Relaxed structures from a DFT study of the etch step *AlF2 + HF(g) → *AlF2-F + H (on 1 O) (HF splitting its H-F bond) on amorphous Al2O3 with 7.2 F per nm²

They can include metastable forms, forms that only their symmetry keeps from distorting, and reference structures, such as a clean host or a free molecule. Many lattices were held, and may come from another functional. Learned potentials proposed many of the starting structures, and made any amorphous part.

A slab (36 Al, 9 F, 7 H and 53 O atoms), relaxed in r2SCAN+rVV10 with the first 52 atoms held:
105
Lattice="10.3634 0 0 -0.0736 10.699 0 0 0 25" pbc="T T F"
H 0.559 4.656 6
H 9.607 0.713 6.199
H 5.632 10.403 6.731
O 0.467 5.129 6.829
O 9.748 10.666 6.761
H 9.216 6.821 7.071
O 5.081 10.394 7.52
H 5.85 3.325 7.611
H 1.074 0.032 7.696
O 8.667 6.339 7.703
O 9.895 2.857 7.856
O 7.309 9.059 7.923
O 7.394 1.112 8.008
O 5.21 2.731 8.013
O 2.407 3.369 8.13
Al 9.449 4.684 8.081
Al 1.776 5.05 8.104
O 2.843 6.349 8.106
Al 8.641 10.293 8.097
O 1.708 0.529 8.281
Al 1.059 2.227 8.485
Al 5.694 1.061 8.626
O 7.882 4.029 8.639
O 9.609 8.793 8.656
Al 8.473 2.212 8.85
Al 5.698 9.097 8.78
Al 8.071 7.672 8.858
O 3.776 9.044 9.201
Al 3.864 3.176 9.336
O 0.419 4.942 9.326
O 9.387 0.712 9.424
Al 3.141 7.388 9.432
O 4.031 1.361 9.509
O 6.329 7.542 9.528
Al 2.936 10.63 9.5
O 5.972 10.427 9.972
Al 6.879 4.149 10.114
O 0.801 2.328 10.245
O 5.134 4.168 10.174
Al 10.305 8.272 10.16
O 1.593 7.613 10.329
O 9.011 7.104 10.36
O 7.605 2.534 10.503
O 2.728 4.054 10.619
Al 0.226 0.58 10.739
O 4.096 6.629 10.674
Al 0.954 4.024 10.781
O 1.936 10.629 10.955
O 7.274 5.504 11.122
Al 5.875 6.843 11.183
O 9.971 9.604 11.252
Al 4.009 4.947 11.604
Al 8.882 5.941 11.689
Al 5.889 10.094 11.684
O 10.07 4.614 11.88
Al 8.131 1.836 12.042
Al 1.984 7.241 12.043
O 9.809 1.266 12.225
O 6.338 8.378 12.211
O 7.015 0.557 12.471
O 2.477 5.628 12.525
O 5.213 5.705 12.649
O 0.305 7.431 12.662
Al 2.6 10.429 12.692
O 4.459 10.551 12.665
Al 10.072 9.138 12.905
O 2.76 8.529 12.983
O 8.045 3.251 13.089
O 2.311 1.424 13.341
O 5.23 2.495 13.307
O 8.619 5.897 13.504
O 0.893 10.185 13.592
Al 9.572 4.254 13.686
Al 0.454 1.214 13.753
Al 5.753 0.692 13.947
F 0.473 3.024 13.85
O 8.833 8.49 13.938
Al 7.045 8.496 13.964
Al 3.627 2.332 14.056
Al 6.649 3.158 14.203
Al 2.257 5.223 14.262
Al 5.109 5.934 14.388
Al 9.966 6.967 14.367
O 0.545 5.432 14.482
O 3.248 3.896 14.58
Al 2.743 8.146 14.726
O 6.595 9.999 14.689
O 6.477 7.04 14.782
O 3.452 6.526 14.857
O 9.531 1.237 15.035
O 6.182 4.647 15.021
F 4.283 1.044 15.068
O 6.838 1.677 15.077
Al 7.685 5.641 15.115
F 1.041 7.871 15.169
O 8.706 4.084 15.348
F 3.397 9.328 15.645
Al 7.955 0.4 15.661
F 8.933 6.68 15.857
Al 9.372 2.664 16.195
F 8.382 9.819 16.61
F 0.589 2.935 16.726
F 8.295 1.681 17.121
H 10.193 3.943 18.018
F 9.257 4.007 18.088

A slab (36 Al, 9 F, 7 H and 53 O atoms), relaxed in r2SCAN+rVV10 with the first 52 atoms held:
105
Lattice="10.3634 0 0 -0.0736 10.699 0 0 0 25" pbc="T T F"
H 0.559 4.656 6
H 9.607 0.713 6.199
H 5.632 10.403 6.731
O 0.467 5.129 6.829
O 9.748 10.666 6.761
H 9.216 6.821 7.071
O 5.081 10.394 7.52
H 5.85 3.325 7.611
H 1.074 0.032 7.696
O 8.667 6.339 7.703
O 9.895 2.857 7.856
O 7.309 9.059 7.923
O 7.394 1.112 8.008
O 5.21 2.731 8.013
O 2.407 3.369 8.13
Al 9.449 4.684 8.081
Al 1.776 5.05 8.104
O 2.843 6.349 8.106
Al 8.641 10.293 8.097
O 1.708 0.529 8.281
Al 1.059 2.227 8.485
Al 5.694 1.061 8.626
O 7.882 4.029 8.639
O 9.609 8.793 8.656
Al 8.473 2.212 8.85
Al 5.698 9.097 8.78
Al 8.071 7.672 8.858
O 3.776 9.044 9.201
Al 3.864 3.176 9.336
O 0.419 4.942 9.326
O 9.387 0.712 9.424
Al 3.141 7.388 9.432
O 4.031 1.361 9.509
O 6.329 7.542 9.528
Al 2.936 10.63 9.5
O 5.972 10.427 9.972
Al 6.879 4.149 10.114
O 0.801 2.328 10.245
O 5.134 4.168 10.174
Al 10.305 8.272 10.16
O 1.593 7.613 10.329
O 9.011 7.104 10.36
O 7.605 2.534 10.503
O 2.728 4.054 10.619
Al 0.226 0.58 10.739
O 4.096 6.629 10.674
Al 0.954 4.024 10.781
O 1.936 10.629 10.955
O 7.274 5.504 11.122
Al 5.875 6.843 11.183
O 9.971 9.604 11.252
Al 4.009 4.947 11.604
Al 8.888 5.928 11.682
Al 5.897 10.125 11.685
O 10.064 4.579 11.908
Al 2.002 7.244 12.04
Al 8.152 1.858 12.075
O 9.84 1.279 12.24
O 6.33 8.392 12.178
O 7.011 0.594 12.489
O 2.466 5.62 12.526
O 5.206 5.708 12.646
O 4.459 10.581 12.642
O 0.321 7.436 12.665
Al 2.622 10.44 12.662
Al 10.086 9.152 12.902
O 2.807 8.517 12.971
O 2.315 1.463 13.243
O 8.049 3.225 13.205
O 5.24 2.498 13.417
O 8.599 5.917 13.485
O 0.967 10.148 13.564
Al 9.552 4.246 13.736
Al 0.522 1.16 13.787
Al 7.023 8.51 13.903
O 8.811 8.506 13.886
Al 5.713 0.717 13.961
Al 3.587 2.325 14.083
F 0.357 2.952 14.068
Al 2.228 5.226 14.262
Al 9.952 6.98 14.343
Al 6.664 3.131 14.354
Al 5.059 5.938 14.377
O 0.51 5.423 14.489
O 3.197 3.89 14.6
O 6.503 9.981 14.631
O 6.407 7.09 14.741
Al 2.728 8.159 14.716
O 9.431 0.908 14.912
O 3.413 6.524 14.857
O 6.156 4.687 15.03
F 4.214 1.001 15.065
Al 7.61 5.77 15.069
O 6.807 1.63 15.225
F 1.021 7.875 15.157
O 8.616 4.266 15.399
Al 7.872 0.24 15.619
F 3.379 9.291 15.694
F 8.892 6.773 15.824
F 1.311 1.251 15.858
H 9.19 4.151 16.184
Al 10.093 1.662 16.377
F 8.202 9.546 16.481
F 10.316 3.215 16.97
F 8.713 1.158 17.258

A slab (36 Al, 9 F, 7 H and 53 O atoms), relaxed in r2SCAN+rVV10 with the first 52 atoms held:
105
Lattice="10.3634 0 0 -0.0736 10.699 0 0 0 25" pbc="T T F"
H 0.559 4.656 6
H 9.607 0.713 6.199
H 5.632 10.403 6.731
O 0.467 5.129 6.829
O 9.748 10.666 6.761
H 9.216 6.821 7.071
O 5.081 10.394 7.52
H 5.85 3.325 7.611
H 1.074 0.032 7.696
O 8.667 6.339 7.703
O 9.895 2.857 7.856
O 7.309 9.059 7.923
O 7.394 1.112 8.008
O 5.21 2.731 8.013
O 2.407 3.369 8.13
Al 9.449 4.684 8.081
Al 1.776 5.05 8.104
O 2.843 6.349 8.106
Al 8.641 10.293 8.097
O 1.708 0.529 8.281
Al 1.059 2.227 8.485
Al 5.694 1.061 8.626
O 7.882 4.029 8.639
O 9.609 8.793 8.656
Al 8.473 2.212 8.85
Al 5.698 9.097 8.78
Al 8.071 7.672 8.858
O 3.776 9.044 9.201
Al 3.864 3.176 9.336
O 0.419 4.942 9.326
O 9.387 0.712 9.424
Al 3.141 7.388 9.432
O 4.031 1.361 9.509
O 6.329 7.542 9.528
Al 2.936 10.63 9.5
O 5.972 10.427 9.972
Al 6.879 4.149 10.114
O 0.801 2.328 10.245
O 5.134 4.168 10.174
Al 10.305 8.272 10.16
O 1.593 7.613 10.329
O 9.011 7.104 10.36
O 7.605 2.534 10.503
O 2.728 4.054 10.619
Al 0.226 0.58 10.739
O 4.096 6.629 10.674
Al 0.954 4.024 10.781
O 1.936 10.629 10.955
O 7.274 5.504 11.122
Al 5.875 6.843 11.183
O 9.971 9.604 11.252
Al 4.009 4.947 11.604
Al 8.873 5.952 11.698
Al 5.902 10.083 11.685
O 10.065 4.617 11.865
Al 8.136 1.833 12.031
Al 1.98 7.247 12.042
O 9.808 1.25 12.243
O 6.351 8.361 12.217
O 7.029 0.547 12.48
O 2.48 5.637 12.514
O 5.218 5.712 12.645
O 0.303 7.45 12.657
Al 2.599 10.425 12.698
O 4.47 10.536 12.669
Al 10.076 9.142 12.908
O 2.757 8.537 12.981
O 8.051 3.239 13.075
O 5.247 2.454 13.308
O 2.314 1.419 13.355
O 8.625 5.936 13.497
O 0.885 10.194 13.61
Al 9.563 4.298 13.658
Al 0.453 1.216 13.775
Al 5.74 0.687 13.937
F 0.433 3.009 13.856
Al 7.057 8.415 13.955
O 8.845 8.542 13.983
Al 3.638 2.326 14.06
Al 6.665 3.15 14.181
Al 2.277 5.233 14.253
Al 5.143 5.908 14.391
Al 9.963 6.95 14.352
O 3.285 3.909 14.523
O 0.569 5.436 14.451
Al 2.763 8.134 14.725
O 6.624 9.955 14.657
O 3.479 6.522 14.848
O 6.495 7.013 14.861
O 6.186 4.606 14.998
F 4.297 1.035 15.074
O 9.502 1.213 15.122
O 6.857 1.675 15.1
F 1.062 7.871 15.154
O 8.784 4.102 15.291
Al 7.674 5.587 15.408
Al 7.916 0.332 15.502
F 3.428 9.33 15.62
F 9.001 6.723 15.863
Al 9.488 2.734 16.162
F 0.71 2.916 16.61
F 8.115 10.423 17.009
F 7.481 5.126 17.247
H 7.831 4.178 17.421
F 8.404 2.913 17.498

A slab (36 Al, 9 F, 7 H and 53 O atoms), relaxed in r2SCAN+rVV10 with the first 52 atoms held:
105
Lattice="10.3634 0 0 -0.0736 10.699 0 0 0 25" pbc="T T F"
H 0.559 4.656 6
H 9.607 0.713 6.199
H 5.632 10.403 6.731
O 0.467 5.129 6.829
O 9.748 10.666 6.761
H 9.216 6.821 7.071
O 5.081 10.394 7.52
H 5.85 3.325 7.611
H 1.074 0.032 7.696
O 8.667 6.339 7.703
O 9.895 2.857 7.856
O 7.309 9.059 7.923
O 7.394 1.112 8.008
O 5.21 2.731 8.013
O 2.407 3.369 8.13
Al 9.449 4.684 8.081
Al 1.776 5.05 8.104
O 2.843 6.349 8.106
Al 8.641 10.293 8.097
O 1.708 0.529 8.281
Al 1.059 2.227 8.485
Al 5.694 1.061 8.626
O 7.882 4.029 8.639
O 9.609 8.793 8.656
Al 8.473 2.212 8.85
Al 5.698 9.097 8.78
Al 8.071 7.672 8.858
O 3.776 9.044 9.201
Al 3.864 3.176 9.336
O 0.419 4.942 9.326
O 9.387 0.712 9.424
Al 3.141 7.388 9.432
O 4.031 1.361 9.509
O 6.329 7.542 9.528
Al 2.936 10.63 9.5
O 5.972 10.427 9.972
Al 6.879 4.149 10.114
O 0.801 2.328 10.245
O 5.134 4.168 10.174
Al 10.305 8.272 10.16
O 1.593 7.613 10.329
O 9.011 7.104 10.36
O 7.605 2.534 10.503
O 2.728 4.054 10.619
Al 0.226 0.58 10.739
O 4.096 6.629 10.674
Al 0.954 4.024 10.781
O 1.936 10.629 10.955
O 7.274 5.504 11.122
Al 5.875 6.843 11.183
O 9.971 9.604 11.252
Al 4.009 4.947 11.604
Al 8.882 5.935 11.676
Al 5.916 10.081 11.68
O 10.06 4.594 11.867
Al 8.147 1.82 12.029
Al 1.981 7.235 12.043
O 9.836 1.274 12.232
O 6.354 8.37 12.206
O 7.089 0.494 12.478
O 2.467 5.651 12.542
O 5.245 5.713 12.611
O 0.293 7.439 12.646
Al 2.621 10.409 12.685
O 4.492 10.544 12.67
Al 10.072 9.136 12.904
O 2.769 8.533 12.968
O 8.108 3.214 13.106
O 2.346 1.421 13.322
O 5.384 2.406 13.258
O 8.611 5.892 13.486
O 0.908 10.177 13.585
Al 0.488 1.195 13.74
Al 9.598 4.26 13.664
Al 3.736 2.326 13.901
F 0.488 2.998 13.94
Al 7.044 8.45 13.949
Al 5.815 0.664 13.951
O 8.84 8.493 13.956
Al 6.726 3.118 14.224
O 3.49 3.984 14.183
Al 2.285 5.211 14.35
Al 5.088 5.841 14.348
Al 9.976 6.953 14.342
O 0.532 5.413 14.403
Al 2.776 8.137 14.71
O 6.63 9.959 14.707
O 6.461 6.997 14.759
O 3.493 6.538 14.855
F 4.327 1.101 15.037
O 6.208 4.602 15.006
O 9.574 1.172 15.062
O 6.911 1.64 15.117
Al 7.679 5.639 15.087
F 1.068 7.838 15.143
O 8.719 4.081 15.351
Al 7.982 0.323 15.647
F 3.38 9.373 15.599
F 8.939 6.663 15.838
Al 9.379 2.632 16.113
F 2.142 4.755 16.295
H 1.438 4.098 16.532
F 0.519 3.08 16.785
F 8.363 9.877 16.755
F 8.388 1.84 17.222

A slab (36 Al, 9 F, 7 H and 53 O atoms), relaxed in r2SCAN+rVV10 with the first 52 atoms held:
105
Lattice="10.3634 0 0 -0.0736 10.699 0 0 0 25" pbc="T T F"
H 0.559 4.656 6
H 9.607 0.713 6.199
H 5.632 10.403 6.731
O 0.467 5.129 6.829
O 9.748 10.666 6.761
H 9.216 6.821 7.071
O 5.081 10.394 7.52
H 5.85 3.325 7.611
H 1.074 0.032 7.696
O 8.667 6.339 7.703
O 9.895 2.857 7.856
O 7.309 9.059 7.923
O 7.394 1.112 8.008
O 5.21 2.731 8.013
O 2.407 3.369 8.13
Al 9.449 4.684 8.081
Al 1.776 5.05 8.104
O 2.843 6.349 8.106
Al 8.641 10.293 8.097
O 1.708 0.529 8.281
Al 1.059 2.227 8.485
Al 5.694 1.061 8.626
O 7.882 4.029 8.639
O 9.609 8.793 8.656
Al 8.473 2.212 8.85
Al 5.698 9.097 8.78
Al 8.071 7.672 8.858
O 3.776 9.044 9.201
Al 3.864 3.176 9.336
O 0.419 4.942 9.326
O 9.387 0.712 9.424
Al 3.141 7.388 9.432
O 4.031 1.361 9.509
O 6.329 7.542 9.528
Al 2.936 10.63 9.5
O 5.972 10.427 9.972
Al 6.879 4.149 10.114
O 0.801 2.328 10.245
O 5.134 4.168 10.174
Al 10.305 8.272 10.16
O 1.593 7.613 10.329
O 9.011 7.104 10.36
O 7.605 2.534 10.503
O 2.728 4.054 10.619
Al 0.226 0.58 10.739
O 4.096 6.629 10.674
Al 0.954 4.024 10.781
O 1.936 10.629 10.955
O 7.274 5.504 11.122
Al 5.875 6.843 11.183
O 9.971 9.604 11.252
Al 4.009 4.947 11.604
Al 8.879 5.942 11.705
Al 5.892 10.094 11.682
O 10.07 4.608 11.89
Al 8.133 1.841 12.045
Al 1.991 7.236 12.039
O 9.812 1.268 12.226
O 6.342 8.379 12.207
O 7.015 0.562 12.468
O 2.484 5.626 12.528
O 5.217 5.714 12.641
O 0.307 7.43 12.65
Al 2.602 10.426 12.686
O 4.459 10.55 12.659
Al 10.077 9.137 12.901
O 2.77 8.526 12.977
O 8.053 3.244 13.111
O 2.3 1.425 13.329
O 5.222 2.491 13.299
O 8.616 5.897 13.533
O 0.904 10.177 13.587
Al 0.452 1.198 13.748
Al 9.562 4.271 13.711
Al 5.749 0.693 13.936
F 0.432 3.002 13.921
O 8.84 8.504 13.936
Al 7.053 8.492 13.951
Al 3.619 2.326 14.05
Al 6.636 3.162 14.196
Al 2.268 5.222 14.268
Al 9.977 6.96 14.342
Al 5.137 5.949 14.376
O 0.556 5.43 14.472
O 3.227 3.877 14.587
Al 2.764 8.138 14.719
O 6.598 9.997 14.679
O 6.491 7.055 14.797
O 3.473 6.52 14.851
O 9.52 1.169 15.034
O 6.178 4.645 14.999
F 4.275 1.031 15.055
O 6.825 1.679 15.077
F 1.062 7.871 15.148
Al 7.675 5.638 15.258
O 8.722 4.09 15.398
Al 7.921 0.393 15.667
F 3.419 9.31 15.651
F 9.01 6.737 15.853
Al 9.408 2.619 16.138
F 8.256 9.847 16.712
F 0.503 2.953 16.841
F 8.295 1.752 17.123
F 7.196 5.851 17.207
H 7.615 6.624 17.531

A slab (36 Al, 9 F, 7 H and 53 O atoms), relaxed in r2SCAN+rVV10 with the first 52 atoms held:
105
Lattice="10.3634 0 0 -0.0736 10.699 0 0 0 25" pbc="T T F"
H 0.559 4.656 6
H 9.607 0.713 6.199
H 5.632 10.403 6.731
O 0.467 5.129 6.829
O 9.748 10.666 6.761
H 9.216 6.821 7.071
O 5.081 10.394 7.52
H 5.85 3.325 7.611
H 1.074 0.032 7.696
O 8.667 6.339 7.703
O 9.895 2.857 7.856
O 7.309 9.059 7.923
O 7.394 1.112 8.008
O 5.21 2.731 8.013
O 2.407 3.369 8.13
Al 9.449 4.684 8.081
Al 1.776 5.05 8.104
O 2.843 6.349 8.106
Al 8.641 10.293 8.097
O 1.708 0.529 8.281
Al 1.059 2.227 8.485
Al 5.694 1.061 8.626
O 7.882 4.029 8.639
O 9.609 8.793 8.656
Al 8.473 2.212 8.85
Al 5.698 9.097 8.78
Al 8.071 7.672 8.858
O 3.776 9.044 9.201
Al 3.864 3.176 9.336
O 0.419 4.942 9.326
O 9.387 0.712 9.424
Al 3.141 7.388 9.432
O 4.031 1.361 9.509
O 6.329 7.542 9.528
Al 2.936 10.63 9.5
O 5.972 10.427 9.972
Al 6.879 4.149 10.114
O 0.801 2.328 10.245
O 5.134 4.168 10.174
Al 10.305 8.272 10.16
O 1.593 7.613 10.329
O 9.011 7.104 10.36
O 7.605 2.534 10.503
O 2.728 4.054 10.619
Al 0.226 0.58 10.739
O 4.096 6.629 10.674
Al 0.954 4.024 10.781
O 1.936 10.629 10.955
O 7.274 5.504 11.122
Al 5.875 6.843 11.183
O 9.971 9.604 11.252
Al 4.009 4.947 11.604
Al 8.883 5.941 11.69
Al 5.888 10.093 11.684
O 10.071 4.612 11.882
Al 8.131 1.837 12.042
Al 1.983 7.24 12.042
O 9.81 1.268 12.224
O 6.337 8.377 12.21
O 7.014 0.559 12.47
O 2.477 5.627 12.526
O 5.213 5.704 12.65
O 0.303 7.429 12.659
Al 2.599 10.43 12.691
O 4.457 10.552 12.662
Al 10.072 9.136 12.904
O 2.76 8.529 12.98
O 8.045 3.25 13.092
O 2.309 1.425 13.341
O 5.227 2.496 13.308
O 8.619 5.894 13.506
O 0.893 10.185 13.589
Al 9.572 4.253 13.69
Al 0.452 1.212 13.753
Al 5.749 0.693 13.944
F 0.471 3.022 13.858
O 8.832 8.489 13.935
Al 7.044 8.493 13.963
Al 3.624 2.333 14.058
Al 6.648 3.156 14.204
Al 2.257 5.224 14.263
Al 5.108 5.933 14.388
Al 9.965 6.967 14.367
O 0.545 5.432 14.484
O 3.245 3.897 14.584
Al 2.745 8.147 14.724
O 6.588 9.997 14.683
O 6.477 7.038 14.782
O 3.452 6.527 14.856
O 9.523 1.229 15.028
O 6.182 4.645 15.022
F 4.281 1.044 15.068
O 6.836 1.674 15.075
Al 7.685 5.639 15.118
F 1.04 7.879 15.16
O 8.706 4.081 15.355
F 3.398 9.33 15.643
Al 7.95 0.39 15.654
F 8.932 6.68 15.857
Al 9.363 2.651 16.193
F 8.379 9.8 16.589
F 0.576 2.902 16.742
F 8.289 1.661 17.118
H 10.175 3.853 18.086
F 9.243 3.964 18.128

A slab (36 Al, 9 F, 7 H and 53 O atoms), relaxed in r2SCAN+rVV10 with the first 52 atoms held:
105
Lattice="10.3634 0 0 -0.0736 10.699 0 0 0 25" pbc="T T F"
H 0.559 4.656 6
H 9.607 0.713 6.199
H 5.632 10.403 6.731
O 0.467 5.129 6.829
O 9.748 10.666 6.761
H 9.216 6.821 7.071
O 5.081 10.394 7.52
H 5.85 3.325 7.611
H 1.074 0.032 7.696
O 8.667 6.339 7.703
O 9.895 2.857 7.856
O 7.309 9.059 7.923
O 7.394 1.112 8.008
O 5.21 2.731 8.013
O 2.407 3.369 8.13
Al 9.449 4.684 8.081
Al 1.776 5.05 8.104
O 2.843 6.349 8.106
Al 8.641 10.293 8.097
O 1.708 0.529 8.281
Al 1.059 2.227 8.485
Al 5.694 1.061 8.626
O 7.882 4.029 8.639
O 9.609 8.793 8.656
Al 8.473 2.212 8.85
Al 5.698 9.097 8.78
Al 8.071 7.672 8.858
O 3.776 9.044 9.201
Al 3.864 3.176 9.336
O 0.419 4.942 9.326
O 9.387 0.712 9.424
Al 3.141 7.388 9.432
O 4.031 1.361 9.509
O 6.329 7.542 9.528
Al 2.936 10.63 9.5
O 5.972 10.427 9.972
Al 6.879 4.149 10.114
O 0.801 2.328 10.245
O 5.134 4.168 10.174
Al 10.305 8.272 10.16
O 1.593 7.613 10.329
O 9.011 7.104 10.36
O 7.605 2.534 10.503
O 2.728 4.054 10.619
Al 0.226 0.58 10.739
O 4.096 6.629 10.674
Al 0.954 4.024 10.781
O 1.936 10.629 10.955
O 7.274 5.504 11.122
Al 5.875 6.843 11.183
O 9.971 9.604 11.252
Al 4.009 4.947 11.604
Al 8.888 5.916 11.704
Al 5.903 10.11 11.682
O 10.08 4.572 11.915
Al 2.007 7.238 12.037
Al 8.133 1.868 12.052
O 9.815 1.274 12.24
O 6.335 8.391 12.199
O 7.028 0.574 12.481
O 2.481 5.621 12.532
O 5.21 5.733 12.64
O 0.334 7.445 12.663
Al 2.635 10.428 12.673
O 4.478 10.588 12.656
Al 10.101 9.14 12.902
O 2.811 8.524 12.958
O 8.064 3.239 13.143
O 2.323 1.453 13.315
O 5.274 2.526 13.373
O 8.611 5.94 13.489
O 0.968 10.172 13.553
Al 0.503 1.192 13.707
Al 9.518 4.268 13.799
Al 5.765 0.745 13.931
Al 7.05 8.486 13.918
O 8.833 8.546 13.922
Al 3.643 2.349 14.065
F 0.286 2.894 14.135
Al 6.708 3.226 14.304
Al 2.238 5.23 14.274
Al 9.936 6.946 14.325
Al 5.095 5.979 14.372
O 0.526 5.412 14.488
O 3.165 3.867 14.606
Al 2.732 8.152 14.706
O 6.589 9.991 14.672
O 6.428 7.109 14.822
O 3.433 6.534 14.85
O 9.599 0.66 15.037
O 6.096 4.695 15.033
F 4.296 1.043 15.063
O 6.89 1.693 15.116
F 1.031 7.883 15.132
O 8.59 4.22 15.384
Al 7.552 5.757 15.424
Al 7.847 0.335 15.602
F 3.337 9.368 15.618
H 10.068 0.112 15.687
F 8.961 6.837 15.823
F 8.16 10.254 17.003
Al 8.722 4.027 17.137
F 7.515 5.358 17.235
F 8.13 2.556 17.604
F 10.162 4.492 17.779

A slab (36 Al, 9 F, 7 H and 53 O atoms), relaxed in r2SCAN+rVV10 with the first 52 atoms held:
105
Lattice="10.3634 0 0 -0.0736 10.699 0 0 0 25" pbc="T T F"
H 0.559 4.656 6
H 9.607 0.713 6.199
H 5.632 10.403 6.731
O 0.467 5.129 6.829
O 9.748 10.666 6.761
H 9.216 6.821 7.071
O 5.081 10.394 7.52
H 5.85 3.325 7.611
H 1.074 0.032 7.696
O 8.667 6.339 7.703
O 9.895 2.857 7.856
O 7.309 9.059 7.923
O 7.394 1.112 8.008
O 5.21 2.731 8.013
O 2.407 3.369 8.13
Al 9.449 4.684 8.081
Al 1.776 5.05 8.104
O 2.843 6.349 8.106
Al 8.641 10.293 8.097
O 1.708 0.529 8.281
Al 1.059 2.227 8.485
Al 5.694 1.061 8.626
O 7.882 4.029 8.639
O 9.609 8.793 8.656
Al 8.473 2.212 8.85
Al 5.698 9.097 8.78
Al 8.071 7.672 8.858
O 3.776 9.044 9.201
Al 3.864 3.176 9.336
O 0.419 4.942 9.326
O 9.387 0.712 9.424
Al 3.141 7.388 9.432
O 4.031 1.361 9.509
O 6.329 7.542 9.528
Al 2.936 10.63 9.5
O 5.972 10.427 9.972
Al 6.879 4.149 10.114
O 0.801 2.328 10.245
O 5.134 4.168 10.174
Al 10.305 8.272 10.16
O 1.593 7.613 10.329
O 9.011 7.104 10.36
O 7.605 2.534 10.503
O 2.728 4.054 10.619
Al 0.226 0.58 10.739
O 4.096 6.629 10.674
Al 0.954 4.024 10.781
O 1.936 10.629 10.955
O 7.274 5.504 11.122
Al 5.875 6.843 11.183
O 9.971 9.604 11.252
Al 4.009 4.947 11.604
Al 8.89 5.92 11.697
Al 5.898 10.104 11.681
O 10.079 4.577 11.918
Al 8.13 1.854 12.047
Al 1.997 7.232 12.037
O 9.816 1.276 12.231
O 6.343 8.398 12.206
O 7.021 0.57 12.471
O 2.474 5.619 12.533
O 5.207 5.731 12.642
O 0.317 7.427 12.662
Al 2.634 10.421 12.668
O 4.47 10.577 12.652
Al 10.087 9.133 12.902
O 2.806 8.511 12.957
O 8.052 3.244 13.121
O 2.308 1.447 13.3
O 5.238 2.535 13.312
O 8.599 5.915 13.501
O 0.973 10.149 13.543
Al 0.5 1.171 13.703
Al 9.538 4.234 13.78
Al 5.765 0.73 13.935
O 8.839 8.509 13.934
Al 3.627 2.348 14.038
Al 7.048 8.551 13.957
F 0.29 2.881 14.116
Al 6.652 3.224 14.236
Al 2.233 5.226 14.276
Al 5.078 5.996 14.372
Al 9.946 6.955 14.35
O 0.516 5.408 14.485
O 3.187 3.879 14.585
Al 2.723 8.16 14.705
O 6.586 10.039 14.711
O 6.437 7.111 14.772
O 3.42 6.54 14.858
O 9.596 0.618 14.965
F 4.28 1.056 15.043
O 6.118 4.712 15.012
O 6.836 1.723 15.073
Al 7.618 5.734 15.134
F 1.02 7.877 15.148
O 8.575 4.198 15.372
H 9.951 10.656 15.535
F 3.322 9.377 15.616
Al 7.879 0.48 15.748
F 8.911 6.755 15.841
F 8.214 9.967 16.822
Al 8.989 3.481 16.944
F 8.405 1.841 16.998
F 0.273 3.369 17.065
F 8.109 4.429 17.982
